Relaxed crystal structures

NbV2O6 (Cmcm), relaxed in r2SCAN+U:
{"group": "Cmcm", "cell": {"a": 5.417, "b": 9.109, "c": 10.208}, "sites": [["Nb", "4c", 0, 0.1733, 0.25], ["V", "8f", 0, 0.1683, 0.5196], ["O", "8f", 0, 0.0132, 0.1162], ["O", "16h", 0.2329, 0.2525, 0.1193]]}

NbV2O6 (C2/m), relaxed in r2SCAN+U:
{"group": "C2/m", "cell": {"a": 12.432, "b": 11.308, "c": 6.605, "beta": 107.53}, "sites": [["V", "4i", 0.191, 0, 0.272], ["V", "8j", 0.2011, 0.3384, 0.3129], ["V", "4i", 0.0979, 0, 0.6846], ["Nb", "8j", 0.1032, 0.3299, 0.729], ["O", "4i", 0.134, 0, 0.0135], ["O", "8j", 0.1371, 0.3366, 0.0147], ["O", "4i", 0.2621, 0, 0.6412], ["O", "8j", 0.2618, 0.3317, 0.6505], ["O", "4i", 0.0596, 0, 0.3749], ["O", "8j", 0.0556, 0.3345, 0.3673], ["O", "4i", 0.3559, 0, 0.2933], ["O", "8j", 0.3633, 0.3354, 0.2881]]}

NbV2O6 (Pca21), relaxed in r2SCAN+U:
{"group": "Pca2_1", "cell": {"a": 16.562, "b": 4.592, "c": 4.999}, "sites": [["Nb", "4a", 0.1405, 0.2398, 0], ["V", "4a", 0.0266, 0.2544, 0.4861], ["V", "4a", 0.1952, 0.7447, 0.5017], ["O", "4a", 0.0382, 0.4837, 0.8344], ["O", "4a", 0.0402, 0.0231, 0.1693], ["O", "4a", 0.1194, 0.0287, 0.6666], ["O", "4a", 0.1211, 0.4691, 0.3334], ["O", "4a", 0.21, 0.5192, 0.8464], ["O", "4a", 0.2115, 0.9763, 0.1596]]}

NbV2O6 (C2/m), relaxed in r2SCAN+U:
{"group": "C2/m", "cell": {"a": 12.406, "b": 3.818, "c": 19.753, "beta": 107.33}, "sites": [["V", "4i", 0.213, 0, 0.0914], ["V", "4i", 0.2004, 0, 0.4362], ["V", "4i", 0.1996, 0, 0.7774], ["Nb", "4i", 0.1059, 0, 0.2386], ["Nb", "4i", 0.103, 0, 0.5793], ["V", "4i", 0.0907, 0, 0.9051], ["O", "4i", 0.142, 0, 0.0044], ["O", "4i", 0.1407, 0, 0.3337], ["O", "4i", 0.1388, 0, 0.6745], ["O", "4i", 0.256, 0, 0.2063], ["O", "4i", 0.2561, 0, 0.5486], ["O", "4i", 0.2511, 0, 0.8873], ["O", "4i", 0.0527, 0, 0.1141], ["O", "4i", 0.0545, 0, 0.4537], ["O", "4i", 0.0525, 0, 0.794], ["O", "4i", 0.3662, 0, 0.0947], ["O", "4i", 0.3658, 0, 0.4307], ["O", "4i", 0.3637, 0, 0.7707]]}

NbV2O6 (Cc), relaxed in r2SCAN+U:
{"group": "Cc", "cell": {"a": 9.764, "b": 5.398, "c": 9.419, "beta": 120.65}, "sites": [["Nb", "4a", 0, 0.1035, 0], ["V", "4a", 0.1556, 0.3821, 0.837], ["V", "4a", 0.334, 0.1305, 0.6655], ["O", "4a", 0.0273, 0.3663, 0.1615], ["O", "4a", 0.1195, 0.1368, 0.6711], ["O", "4a", 0.2032, 0.1168, 0.0015], ["O", "4a", 0.2781, 0.3898, 0.4888], ["O", "4a", 0.3721, 0.3739, 0.8317], ["O", "4a", 0.4641, 0.1291, 0.3368]]}

NbV2O6 (P21212), relaxed in r2SCAN+U:
{"group": "P2_12_12", "cell": {"a": 13.808, "b": 4.601, "c": 6.051}, "sites": [["V", "2a", 0, 0, 0.1327], ["V", "2a", 0, 0, 0.6141], ["Nb", "4c", 0.1645, 0.5151, 0.8696], ["V", "4c", 0.161, 0.4911, 0.3755], ["O", "4c", 0.0969, 0.285, 0.1198], ["O", "4c", 0.0973, 0.2845, 0.6318], ["O", "4c", 0.0631, 0.802, 0.3754], ["O", "4c", 0.0646, 0.8011, 0.8739], ["O", "4c", 0.2659, 0.1864, 0.3713], ["O", "4c", 0.2682, 0.1832, 0.8784]]}

NbV2O6 (P21), relaxed in r2SCAN+U:
{"group": "P2_1", "cell": {"a": 13.823, "b": 4.607, "c": 6.042, "beta": 89.69}, "sites": [["V", "2a", 0.7534, 0.024, 0.132], ["V", "2a", 0.7469, 1.0066, 0.614], ["Nb", "2a", 0.9156, 0.5301, 0.8604], ["Nb", "2a", 0.5862, 0.4965, 0.8777], ["V", "2a", 0.9102, 0.5124, 0.3736], ["V", "2a", 0.5885, 0.5237, 0.3765], ["O", "2a", 0.8464, 0.3008, 0.1191], ["O", "2a", 0.6519, 0.7247, 0.121], ["O", "2a", 0.8484, 0.3048, 0.6293], ["O", "2a", 0.6535, 0.7295, 0.6325], ["O", "2a", 0.8133, 0.8183, 0.3742], ["O", "2a", 0.6867, 0.213, 0.376], ["O", "2a", 0.8153, 0.8169, 0.8744], ["O", "2a", 0.6861, 0.2115, 0.8735], ["O", "2a", 0.0141, 0.2068, 0.3714], ["O", "2a", 0.4823, 0.8305, 0.3724], ["O", "2a", 0.0191, 0.198, 0.8779], ["O", "2a", 0.4831, 0.8279, 0.8783]]}

NbV2O6 (P-1), relaxed in r2SCAN+U:
{"group": "P-1", "cell": {"a": 8.417, "b": 8.428, "c": 7.608, "alpha": 81.43, "beta": 121.92, "gamma": 85.26}, "sites": [["V", "2i", 0.2948, 0.1043, 0.2832], ["V", "2i", 0.9967, 0.1928, 0.7078], ["V", "2i", 0.967, 0.4352, 0.3095], ["V", "2i", 0.6443, 0.7644, 0.3127], ["Nb", "2i", 0.6821, 0.5214, 0.7265], ["Nb", "2i", 0.3412, 0.8652, 0.7271], ["O", "2i", 0.1519, 0.134, 0.0184], ["O", "2i", 0.1666, 0.9341, 0.3471], ["O", "2i", 0.1319, 0.3722, 0.6376], ["O", "2i", 0.4595, 0.2583, 0.3031], ["O", "2i", 0.7984, 0.4727, 0.0134], ["O", "2i", 0.4798, 0.7962, 0.013], ["O", "2i", 0.8424, 0.2668, 0.3784], ["O", "2i", 0.515, 0.5977, 0.3679], ["O", "2i", 0.8122, 0.7114, 0.6514], ["O", "2i", 0.4679, 0.0425, 0.6392], ["O", "2i", 0.124, 0.6058, 0.2816], ["O", "2i", 0.8014, 0.9367, 0.2919]]}

NbV2O6 (P21), relaxed in r2SCAN+U:
{"group": "P2_1", "cell": {"a": 7.741, "b": 4.595, "c": 5.509, "beta": 103.31}, "sites": [["V", "2a", 0.0032, 0, 0.7693], ["Nb", "2a", 0.3239, 0.022, 0.5234], ["V", "2a", 0.6718, 0.01, 0.9754], ["O", "2a", 0.1132, 0.2842, 1.011], ["O", "2a", 0.8924, 0.7142, 0.4886], ["O", "2a", 0.2316, 0.7231, 0.2893], ["O", "2a", 0.7697, 0.2625, 0.2014], ["O", "2a", 0.4456, 0.2734, 0.3464], ["O", "2a", 0.5609, 0.7223, 0.1458]]}

NbV2O6 (P21/c), relaxed in r2SCAN+U:
{"group": "P2_1/c", "cell": {"a": 5.013, "b": 13.737, "c": 5.514, "beta": 90.69}, "sites": [["Nb", "4e", 0.2565, -0.0013, 0.1847], ["V", "4e", 0.7663, 0.173, 0.3312], ["V", "4e", 0.2586, 0.1729, 0.652], ["O", "4e", 0.4341, 0.091, 0.3845], ["O", "4e", 0.9161, 0.0921, 0.6129], ["O", "4e", 0.926, 0.0763, 0.119], ["O", "4e", 0.4232, 0.0761, 0.884], ["O", "4e", 0.6073, 0.2536, 0.1328], ["O", "4e", 0.0979, 0.2606, 0.8739]]}

NbV2O6 (P21/c), relaxed in r2SCAN+U:
{"group": "P2_1/c", "cell": {"a": 9.219, "b": 4.603, "c": 10.135, "beta": 116.41}, "sites": [["Nb", "4e", 0.1008, 0.0172, 0.1738], ["V", "4e", 0.2579, 0.5089, 0.0028], ["V", "4e", 0.433, 0.5266, 0.3397], ["O", "4e", 0.0665, 0.7011, 0.8291], ["O", "4e", 0.0987, 0.1962, 0.9988], ["O", "4e", 0.2391, 0.692, 0.1683], ["O", "4e", 0.2716, 0.2039, 0.3338], ["O", "4e", 0.405, 0.6939, 0.4999], ["O", "4e", 0.4373, 0.2049, 0.6716]]}
